Relaxed surfaces of Ti3Cr3SiGe2 (P-62m)

Miller indices refer to the conventional cell with roughly a = 6.6 Å, c = 3.5 Å. A slab's termination, or an adsorbate's site, needn't be the most stable one. Unless it was free, the lattice is the bulk crystal's, which may come from another functional.

A (11-21) slab (15 Cr, 10 Ge, 5 Si and 15 Ti atoms, net moment 29.4 μB), relaxed in r2SCAN with the first 13 atoms held:
45
Lattice="7.4664 0 0 -1.2834 7.3553 0 0 0 25.5123" pbc="T T F"
Si 3.266 3.886 10.948
Cr 4.8 5.71 10.967
Ge 7 2.405 12.147
Ge 1.166 7.309 12.147
Ti 5.002 0.666 12.374
Ti -0.204 5.042 12.374
Cr 4.8 3.526 12.737
Cr 2.649 5.335 12.737
Ti 2.085 2.48 12.891
Si 4.9 5.829 13.346
Cr 0.25 0.298 13.366
Ge 4.083 1.896 14.545
Ge 1.166 4.348 14.545
Ge 5.441 3.534 7.299
Ge 2.547 5.968 7.299
Ti 4.111 1.222 7.727
Ti 0.497 4.26 7.727
Cr 6.863 1.592 8.04
Cr 0.389 7.034 8.04
Ti 5.017 5.969 8.214
Si 1.74 2.07 8.324
Cr 3.268 3.888 8.56
Ge 5.407 0.486 9.802
Ge -0.451 5.41 9.802
Ti 5.638 3.148 10.011
Ti 2.133 6.095 10.011
Cr 3.163 1.588 10.275
Cr 1.021 3.389 10.275
Ti 0.511 0.608 10.456
Ti 6.618 2.624 14.777
Ti 1.447 6.971 14.777
Cr 6.418 5.458 15.181
Cr 4.274 7.26 15.181
Ti 3.732 4.439 15.292
Si 0.372 0.443 15.679
Cr 1.915 2.278 15.821
Ti 4.265 1.56 17.097
Ge 5.734 3.804 17.091
Ti 0.803 4.47 17.097
Ge 2.761 6.302 17.091
Cr 7.103 1.765 17.503
Ti 5.35 6.364 17.502
Cr 0.518 7.3 17.503
Cr 3.436 4.087 18.079
Si 1.89 2.249 18.298

A (10-10) slab (6 Cr, 4 Ge, 2 Si and 6 Ti atoms, net moment 11.7 μB), relaxed in r2SCAN:
18
Lattice="3.492 0 0 0 6.5995 0 0 0 25.046" pbc="T T F"
Ti 0 4.736 7.598
Ge 1.746 0.038 7.658
Cr 1.746 2.527 8.187
Cr 1.746 4.909 9.648
Ti 0 0.578 9.659
Si 0 3.249 9.687
Cr 1.746 2.464 11.085
Ge 1.746 6.576 11.56
Ti 0 4.621 11.98
Ti 0 1.321 13.066
Ge 1.746 3.277 13.486
Cr 1.746 5.764 13.961
Cr 1.746 1.609 15.398
Ti 0 3.878 15.387
Si 0 6.548 15.359
Cr 1.746 5.827 16.859
Ti 0 1.436 17.448
Ge 1.746 3.338 17.388

A (11-20) slab (12 Cr, 8 Ge, 4 Si and 12 Ti atoms, net moment 20.9 μB), relaxed in r2SCAN with the first 13 atoms held:
36
Lattice="3.492 0 0 0 11.4307 0 0 0 27.0335" pbc="T T F"
Ti 0 0 11.646
Ge 1.746 1.905 12.273
Si 0 5.715 12.273
Ge 1.746 9.526 12.273
Cr 1.746 4.31 13.084
Cr 1.746 7.121 13.084
Cr 1.746 0 13.95
Ti 0 2.315 14.236
Ti 0 9.115 14.236
Ti 0 5.715 14.946
Si 0 0 15.572
Ge 1.746 3.81 15.572
Ge 1.746 7.62 15.572
Cr 1.746 0 7.279
Ti 0 2.237 7.833
Ti 0 9.194 7.833
Ti 0 5.715 8.733
Ge 1.746 3.827 8.898
Ge 1.746 7.603 8.898
Si 0 0 9.009
Cr 1.746 1.437 9.772
Cr 1.746 9.993 9.772
Cr 1.746 5.715 10.648
Ti 0 3.408 10.94
Ti 0 8.023 10.94
Cr 1.746 1.398 16.404
Cr 1.746 10.033 16.404
Cr 1.746 5.715 17.273
Ti 0 3.369 17.524
Ti 0 8.061 17.524
Ti 0 0 18.167
Ge 1.746 1.84 18.943
Ge 1.746 9.59 18.943
Si 0 5.715 18.963
Cr 1.746 4.21 19.678
Cr 1.746 7.22 19.678

A (20-21) slab (30 Cr, 20 Ge, 10 Si and 30 Ti atoms, net moment 64.4 μB), relaxed in r2SCAN with the first 28 atoms held:
90
Lattice="9.6089 0 0 5.0763 12.3963 0 0 0 25.7577" pbc="T T F"
Ge 11.15 4.077 11.036
Ge 8.883 10.275 11.036
Ti 8.532 4.543 11.087
Ti 6.266 10.741 11.087
Cr 5.788 3.844 11.773
Cr 13.131 10.042 11.773
Ge 1.541 0.563 12.51
Ti 3.24 2.608 12.459
Ge 8.883 6.762 12.51
Ti 10.583 8.806 12.459
Ti 8.532 0.273 12.879
Cr 5.788 1.252 12.861
Si 7.614 2.784 12.879
Cr 9.998 2.792 12.897
Ti 6.266 6.471 12.879
Cr 3.522 7.451 12.861
Si 5.348 8.982 12.879
Cr 7.732 8.99 12.897
Ge 4.079 5.005 13.247
Ge 11.422 11.203 13.247
Ti 11.071 5.471 13.299
Ti 8.804 11.669 13.299
Cr 8.326 4.772 13.985
Cr 6.06 10.97 13.985
Ge 4.079 1.491 14.722
Ti 5.778 3.536 14.671
Ge 11.422 7.69 14.722
Ti 13.121 9.734 14.671
Cr 8.208 8.352 7.471
Ge 3.952 4.872 8.021
Ge 11.116 11.07 7.961
Ti 5.509 6.953 8.218
Si 10.084 6.991 8.223
Ti 7.584 0.749 8.266
Si 2.49 1.13 8.34
Cr 4.943 0.928 8.478
Ti 10.914 4.499 8.549
Cr 8.128 5.582 8.503
Cr 12.473 7.093 8.518
Cr 5.776 11.91 8.52
Ti 8.488 11.003 8.604
Ge 8.636 3.112 8.666
Ge 6.274 9.443 8.663
Ti 6.046 3.613 8.988
Ti 13.282 9.857 8.958
Cr 10.539 9.1 9.423
Cr 3.307 2.992 9.576
Ti 8.061 7.891 10.187
Ti 0.706 1.719 10.258
Ge 6.358 5.842 10.333
Ge 13.666 12.043 10.343
Cr 3.209 0.336 10.601
Cr 10.544 6.49 10.577
Cr 5.151 8.082 10.627
Si 5.073 1.848 10.684
Cr 7.465 1.888 10.686
Ti 3.739 5.553 10.69
Si 12.353 8.081 10.687
Ti 11.049 11.749 10.67
Ti 1.448 1.215 15.073
Cr 8.349 2.22 15.097
Si 10.182 3.776 15.074
Ti 8.812 7.405 15.078
Cr 6.045 8.404 15.12
Si 7.898 9.916 15.057
Cr 2.979 3.73 15.173
Cr 10.295 9.944 15.154
Ge 6.619 5.94 15.43
Ge 13.944 12.145 15.407
Ti 6.23 0.227 15.509
Ti 3.979 6.395 15.573
Cr 8.505 11.92 16.181
Cr 10.907 5.725 16.336
Ti 8.302 4.465 16.798
Ti 6.033 10.69 16.767
Ge 6.633 2.397 17.079
Ge 4.316 8.717 17.096
Ti 4.01 1.996 17.2
Cr 10.774 2.975 17.241
Ti 11.212 8.466 17.166
Cr 12.7 10.915 17.219
Cr 5.45 4.617 17.268
Cr 8.52 9.246 17.255
Si 10.292 10.979 17.423
Ti 8.884 1.174 17.515
Si 3.047 4.436 17.515
Ti 6.574 7.395 17.518
Ge 1.775 0.582 17.753
Ge 9.136 6.811 17.782
Cr 3.559 6.667 18.313

A (10-11) slab (24 Cr, 16 Ge, 8 Si and 24 Ti atoms, net moment 44.4 μB), relaxed in r2SCAN:
72
Lattice="6.5995 0 0 0 13.3954 0 0 0 26.6194" pbc="T T F"
Cr 4.835 1.19 7.516
Ti 5.336 3.875 7.942
Ti 2.034 10.508 7.988
Cr 4.21 6.402 8.121
Cr 0.873 13.102 8.128
Ge 0.086 6.093 8.307
Ge 3.36 12.707 8.253
Si 0.139 1.931 8.762
Si 3.302 8.517 8.835
Ti 2.692 1.857 8.992
Ti 5.937 8.534 9.014
Ge 3.192 4.401 9.279
Ge 6.486 11.056 9.251
Cr 4.053 10.679 9.619
Cr 0.763 4.063 9.655
Ti 1.946 6.63 10.082
Ti 5.279 13.316 10.05
Cr 4.966 2.764 10.287
Cr 1.663 9.491 10.373
Ti 1.955 12.306 10.629
Ti 5.246 5.616 10.652
Cr 0.819 1.576 11.075
Cr 4.118 8.275 11.103
Ge 3.31 1.114 11.359
Ge 0 7.821 11.369
Ti 2.66 3.674 11.828
Si 6.558 3.651 11.838
Si 3.311 10.37 11.847
Ti 5.967 10.372 11.82
Ge 3.287 6.198 12.32
Ge 6.596 12.899 12.311
Cr 0.809 5.748 12.554
Cr 4.12 12.472 12.595
Ti 5.266 1.682 13.029
Ti 1.965 8.387 13.021
Cr 4.949 4.56 13.336
Cr 1.649 11.241 13.284
Ti 1.966 0.724 13.59
Ti 5.265 7.414 13.598
Cr 0.82 3.329 14.024
Cr 4.108 10.053 14.066
Ge 3.297 2.902 14.309
Ge 6.587 9.603 14.299
Si 0.011 5.431 14.773
Ti 2.667 5.429 14.8
Si 3.258 12.15 14.781
Ti 5.96 12.127 14.791
Ge 0.01 1.292 15.26
Ge 3.3 7.98 15.251
Cr 4.119 0.83 15.544
Cr 0.818 7.526 15.516
Ti 5.254 3.495 15.99
Ti 1.946 10.185 15.967
Cr 4.963 6.31 16.246
Cr 1.667 13.037 16.333
Ti 5.246 9.171 16.537
Ti 1.979 2.485 16.569
Cr 0.753 5.122 17
Cr 4.063 11.738 16.965
Ge 6.492 11.4 17.341
Ge 3.186 4.745 17.368
Ti 5.992 0.549 17.627
Ti 2.637 7.267 17.605
Si 0.002 7.284 17.784
Si 3.439 0.474 17.858
Ge 3.386 9.709 18.312
Ge 0.06 3.094 18.367
Cr 4.173 2.699 18.491
Cr 0.91 9.4 18.498
Ti 5.334 5.293 18.632
Ti 2.036 11.926 18.677
Cr 1.535 1.216 19.103

A (21-30) slab (15 Cr, 10 Ge, 5 Si and 15 Ti atoms, net moment 27.8 μB), relaxed in r2SCAN with the first 18 atoms held:
45
Lattice="3.492 0 0 0 17.4606 0 0 0 26.1534" pbc="T T F"
Si 0 1.247 11.26
Ti 0 9.504 11.67
Ti 0 12.977 11.726
Cr 1.746 2.781 11.792
Cr 1.746 7.176 11.827
Ge 1.746 14.966 11.98
Cr 1.746 0.02 12.323
Ti 0 4.957 12.545
Ge 1.746 11.225 12.701
Si 0 7.483 13.421
Ti 0 15.74 13.831
Ti 0 1.752 13.886
Cr 1.746 9.017 13.952
Cr 1.746 13.412 13.987
Ge 1.746 3.742 14.141
Cr 1.746 6.256 14.483
Ti 0 11.193 14.706
Ge 1.746 0 14.861
Cr 1.746 12.22 7.46
Ti 0 14.513 7.577
Ge 1.746 16.293 8.27
Ti 0 10.076 8.413
Si 0 12.512 9.137
Cr 1.746 0.995 9.601
Cr 1.746 14.054 9.625
Ti 0 3.258 9.718
Ge 1.746 8.701 9.748
Ti 0 6.816 9.952
Cr 1.746 11.221 10.139
Ti 0 16.171 10.364
Ge 1.746 4.989 10.485
Si 0 13.701 15.553
Ti 0 4.561 15.959
Ti 0 8.017 15.959
Cr 1.746 15.251 16.129
Cr 1.746 2.203 16.173
Ge 1.746 9.987 16.361
Cr 1.746 12.506 16.713
Ti 0 17.419 16.858
Ge 1.746 6.342 17.056
Si 0 2.546 17.824
Ti 0 14.379 18.008
Cr 1.746 4.157 18.233
Ge 1.746 16.19 18.577
Cr 1.746 1.212 18.815
